Sc2TiPt3 (Immm)

Sc2TiPt3 was modelled from Sc2HfPt3 (Immm; itself a constructed crystal) by replacing Hf by Ti.

r2SCAN: meta-GGA DFT, gave the structure
HSE06: hybrid DFT, relaxed for itself
PBEsol: plane-wave DFT, relaxed for itself
SevenNet-l3i5: machine-learned potential, relaxed for itself

Computing times, on virtual CPUs of a shared AMD EPYC server
Method | k-points | One run
r2SCAN | 10×10×10 | 83 s on 1 CPU
PBEsol | 10×10×10 | 52 s on 1 CPU
HSE06 | 8×8×8 | 58 s on 8 CPUs
SevenNet-l3i5 | n/a | under 1 s on 1 CPU
One run is the wall time to compute the 6-atom cell from scratch, at fixed geometry with those k-points, plus any analysis of its bands, orbitals and charges, which differs between methods.

HSE06 tends to make a metal's bands too wide and its moments too large, so a GGA is often nearer to measurement. The density of states is a broadened average over interpolated bands, and can be 20% or more from the value at the Fermi level itself.

Property | Method and value
Formation energy (eV/atom) | r2SCAN gives −1.239, HSE06 gives −1.313, PBEsol gives −1.122, SevenNet-l3i5 gives −1.171
Volume per atom (Å³) | r2SCAN gives 17.58, HSE06 gives 17.46, PBEsol gives 17.22, SevenNet-l3i5 gives 18.10
Bulk modulus (GPa) | PBEsol gives 158, SevenNet-l3i5 gives 156
Density of states at E_F (states/eV per atom) | r2SCAN gives 0.51, HSE06 gives 0.34, PBEsol gives 0.54
Shear modulus (GPa) | PBEsol gives 55, SevenNet-l3i5 gives 29
Debye temperature from elasticity (K) | PBEsol gives 283, SevenNet-l3i5 gives 208
Highest phonon at Γ (cm⁻¹) | r2SCAN gives 270, HSE06 gives 280, PBEsol gives 274, SevenNet-l3i5 gives 264

It has no band gap in r2SCAN. It has none in HSE06 either.

At 0 K, r2SCAN finds no imaginary vibration at the zone centre, though SevenNet-l3i5 finds it unstable, with imaginary vibration in a supercell of 48 atoms (down to 26i cm⁻¹).

Orthorhombic, Immm (No. 71), with a = 3.318 Å, b = 4.300 Å, c = 14.789 Å
Sc 4i (0, 0, 0.3241)
Ti 2b (1/2, 0, 0)
Pt 2d (0, 1/2, 0), 4i (0, 0, 0.1364)